Relaxed surfaces of PbCu2SiS4 (Pmn21)

Miller indices refer to the conventional cell with roughly a = 8.3 Å, b = 6.2 Å, c = 6.3 Å. A slab's termination, or an adsorbate's site, needn't be the most stable one. Unless it was free, the lattice is the bulk crystal's, which may come from another functional.

A (110) slab (12 Cu, 6 Pb, 24 S and 6 Si atoms), relaxed in r2SCAN+rVV10:
48
Lattice="6.241 0 0 0 10.3919 0 0 0 28.5657" pbc="T T F"
Pb 2.939 0.284 7.054
S 5.648 0.475 7.553
S 2.301 2.802 7.77
Cu 0.142 2.464 8.264
S 5.447 7.531 8.52
Cu 3.291 7.542 9.057
Si 6.112 9.436 9.088
S 5.249 4.143 9.152
S 2.078 9.441 9.308
Si 3.172 3.779 9.463
S 2.176 5.655 9.586
Cu 6.182 6.024 10.133
S 5.311 10.065 10.942
Cu 3.085 0.303 10.983
Pb 0.014 2.384 11.262
S 2.916 2.597 11.253
Pb 3.111 7.046 12.049
S 5.962 6.853 12.281
Cu 0.04 9.106 12.806
S 2.276 9.647 12.875
Cu 3.239 3.534 13.364
S 5.506 3.611 13.713
Si 0.091 5.552 13.947
S 2.226 5.439 14.179
S 5.347 0.13 14.387
Si 3.211 0.017 14.619
S 2.386 1.958 14.853
Cu 0.119 2.035 15.202
S 5.397 6.314 15.691
Cu 3.161 6.855 15.76
S 2.842 9.108 16.285
Pb 6.232 8.915 16.516
S 6.037 2.972 17.312
Pb 3.135 3.185 17.304
Cu 6.205 5.266 17.582
S 2.191 5.895 17.623
Cu 3.061 9.936 18.432
S 5.296 10.306 18.98
Si 0.052 1.79 19.102
S 5.198 6.519 19.258
S 2.129 1.426 19.414
Si 2.992 6.525 19.478
Cu 0.17 8.419 19.509
S 2.326 8.43 20.046
Cu 3.262 3.105 20.302
S 5.422 2.767 20.796
S 2.527 5.093 21.012
Pb 6.06 5.285 21.512

A (110) slab (20 Cu, 10 Pb, 40 S and 10 Si atoms), relaxed in r2SCAN+rVV10 with the first 32 atoms held:
80
Lattice="6.241 0 0 0 10.3919 0 0 0 38.5242" pbc="T T F"
S 2.141 5.351 14.325
Si 3.147 0 14.532
S 2.243 1.892 14.799
Cu 6.233 2.089 15.223
S 5.364 6.365 15.77
Cu 3.112 6.827 15.837
S 2.872 9.123 16.236
Pb 6.232 9.018 16.376
Pb 3.112 3.232 17.168
S 5.993 3.127 17.309
Cu 6.233 5.423 17.708
S 2.243 5.885 17.775
Cu 3.112 10.161 18.322
S 5.364 10.357 18.746
Si 0.027 1.857 19.012
S 5.262 6.899 19.22
S 2.141 1.64 19.304
Si 3.147 6.681 19.512
S 2.243 8.573 19.778
Cu 6.233 8.769 20.202
S 5.364 2.654 20.749
Cu 3.112 3.116 20.816
S 2.872 5.412 21.215
Pb 6.232 5.307 21.356
Pb 3.112 9.913 22.148
S 5.993 9.808 22.288
Cu 6.233 1.712 22.687
S 2.243 2.174 22.754
Cu 3.112 6.45 23.302
S 5.364 6.646 23.725
Si 0.027 8.538 23.992
S 5.262 3.187 24.199
Pb 2.94 0.261 7.035
S 5.664 0.42 7.511
S 2.317 2.777 7.78
Cu 0.162 2.387 8.298
S 5.457 7.44 8.491
Si 6.111 9.36 9.032
Cu 3.306 7.473 9.053
S 5.281 4.014 9.312
S 2.074 9.366 9.257
Si 3.166 3.713 9.504
S 2.195 5.607 9.631
Cu 6.185 5.996 10.158
Cu 3.056 0.236 10.938
S 5.277 9.986 10.871
S 2.826 2.521 11.266
Pb 6.178 2.267 11.427
Pb 3.091 6.89 12.14
S 5.975 6.844 12.317
Cu 6.237 9.116 12.786
S 2.248 9.548 12.81
Cu 3.111 3.502 13.344
S 5.365 3.675 13.766
Si 0.024 5.571 14.024
S 5.262 0.227 14.255
S 2.142 8.311 24.269
Si 3.144 2.968 24.5
S 2.244 4.863 24.758
Cu 6.232 5.037 25.181
S 5.369 9.382 25.714
Cu 3.117 9.815 25.738
S 2.854 1.694 26.207
Pb 6.212 1.649 26.384
Pb 3.058 6.272 27.098
S 5.946 6.018 27.258
Cu 6.177 8.303 27.587
S 2.156 8.944 27.653
Cu 3.064 2.542 28.366
S 5.316 2.932 28.894
Si 0.046 4.826 29.021
S 2.161 4.525 29.212
S 5.194 9.565 29.267
Cu 0.186 1.066 29.471
Si 2.991 9.57 29.492
S 2.336 1.099 30.033
Cu 3.282 6.152 30.227
S 5.438 5.761 30.744
S 2.544 8.119 31.013
Pb 6.061 8.278 31.49
